Relaxed crystal structures

Lu3Al5O12 (Ia-3d), relaxed in PBE0:
{"group": "Ia-3d", "cell": {"a": 11.904}, "sites": [["Lu", "24c", 0.125, 0, 0.25], ["Al", "16a", 0, 0, 0], ["Al", "24d", 0.375, 0, 0.25], ["O", "96h", 0.0297, 0.0518, 0.6495]]}

Ba2LuTaO6 (Fm-3m), relaxed in PBE0:
{"group": "Fm-3m", "cell": {"a": 8.384}, "sites": [["Ba", "8c", 0.25, 0.25, 0.25], ["Lu", "4a", 0, 0, 0], ["Ta", "4b", 0.5, 0.5, 0.5], ["O", "24e", 0.2626, 0, 0]]}

Ra2LuTaO6 (Fm-3m), relaxed in PBE0:
{"group": "Fm-3m", "cell": {"a": 8.463}, "sites": [["Ra", "8c", 0.25, 0.25, 0.25], ["Lu", "4a", 0, 0, 0], ["Ta", "4b", 0.5, 0.5, 0.5], ["O", "24e", 0.2635, 0, 0]]}

RaLuAcTiO6 (F-43m), relaxed in PBE0:
{"group": "F-43m", "cell": {"a": 8.273}, "sites": [["Ra", "4c", 0.25, 0.25, 0.25], ["Ac", "4d", 0.75, 0.75, 0.75], ["Lu", "4a", 0, 0, 0], ["Ti", "4b", 0.5, 0.5, 0.5], ["O", "24f", 0.2632, 0, 0]]}

KLa3Lu2Ti2O12 (Pn-3), relaxed in PBE0:
{"group": "Pn-3", "origin": 2, "cell": {"a": 8.114}, "sites": [["K", "2a", 0.25, 0.25, 0.25], ["La", "6d", 0.25, 0.75, 0.75], ["Lu", "4b", 0, 0, 0], ["Ti", "4c", 0.5, 0.5, 0.5], ["O", "24h", 0.2638, 0.5436, 0.4681]]}

Ra2LuPaO6 (Fm-3m), relaxed in PBE0:
{"group": "Fm-3m", "cell": {"a": 8.781}, "sites": [["Ra", "8c", 0.25, 0.25, 0.25], ["Lu", "4a", 0, 0, 0], ["Pa", "4b", 0.5, 0.5, 0.5], ["O", "24e", 0.253, 0, 0]]}

Ra2LuNbO6 (Fm-3m), relaxed in PBE0:
{"group": "Fm-3m", "cell": {"a": 8.457}, "sites": [["Ra", "8c", 0.25, 0.25, 0.25], ["Lu", "4a", 0, 0, 0], ["Nb", "4b", 0.5, 0.5, 0.5], ["O", "24e", 0.2637, 0, 0]]}

Ra16Lu8Ta7NbO48 (Fm-3m), relaxed in PBE0:
{"group": "Fm-3m", "cell": {"a": 16.925}, "sites": [["Ra", "32f", 0.1248, 0.1248, 0.1248], ["Ra", "32f", 0.375, 0.375, 0.375], ["Lu", "24e", 0.2501, 0, 0], ["Lu", "8c", 0.25, 0.25, 0.25], ["Nb", "4a", 0, 0, 0], ["Ta", "4b", 0.5, 0.5, 0.5], ["Ta", "24d", 0, 0.25, 0.25], ["O", "24e", 0.1181, 0, 0], ["O", "24e", 0.3818, 0, 0], ["O", "48g", 0.1182, 0.25, 0.25], ["O", "96j", 0, 0.25, 0.1317]]}

LuSc3O6 (Ia-3), relaxed in PBE0:
{"group": "Ia-3", "cell": {"a": 9.968}, "sites": [["Lu", "8b", 0.25, 0.25, 0.25], ["Sc", "24d", 0.9677, 0, 0.25], ["O", "48e", 0.3961, 0.1497, 0.3822]]}

Ra2LuTaO6 (P-3m1), relaxed in PBE0:
{"group": "P-3m1", "cell": {"a": 6.061, "c": 14.859}, "sites": [["Ra", "2c", 0, 0, 0.2488], ["Ra", "2d", "1/3", "2/3", 0.1002], ["Ra", "2d", "1/3", "2/3", 0.3924], ["Lu", "1a", 0, 0, 0], ["Lu", "2d", "1/3", "2/3", 0.6475], ["Ta", "1b", 0, 0, 0.5], ["Ta", "2d", "1/3", "2/3", 0.8453], ["O", "6i", 0.8259, 0.1741, 0.0856], ["O", "6i", 0.5176, 0.4824, 0.2431], ["O", "6i", 0.8458, 0.1542, 0.4221]]}

Ra2LuTaO6 (R-3m), relaxed in PBE0:
{"group": "R-3m", "cell": {"a": 5.99, "c": 29.494}, "sites": [["Ra", "3a", 0, 0, 0], ["Ra", "3b", 0, 0, 0.5], ["Ra", "6c", 0, 0, 0.2478], ["Lu", "6c", 0, 0, 0.1252], ["Ta", "6c", 0, 0, 0.3745], ["O", "9e", 0.5, 0, 0], ["O", "9d", 0.5, 0, 0.5], ["O", "18h", 0.4888, 0.5112, 0.2562]]}
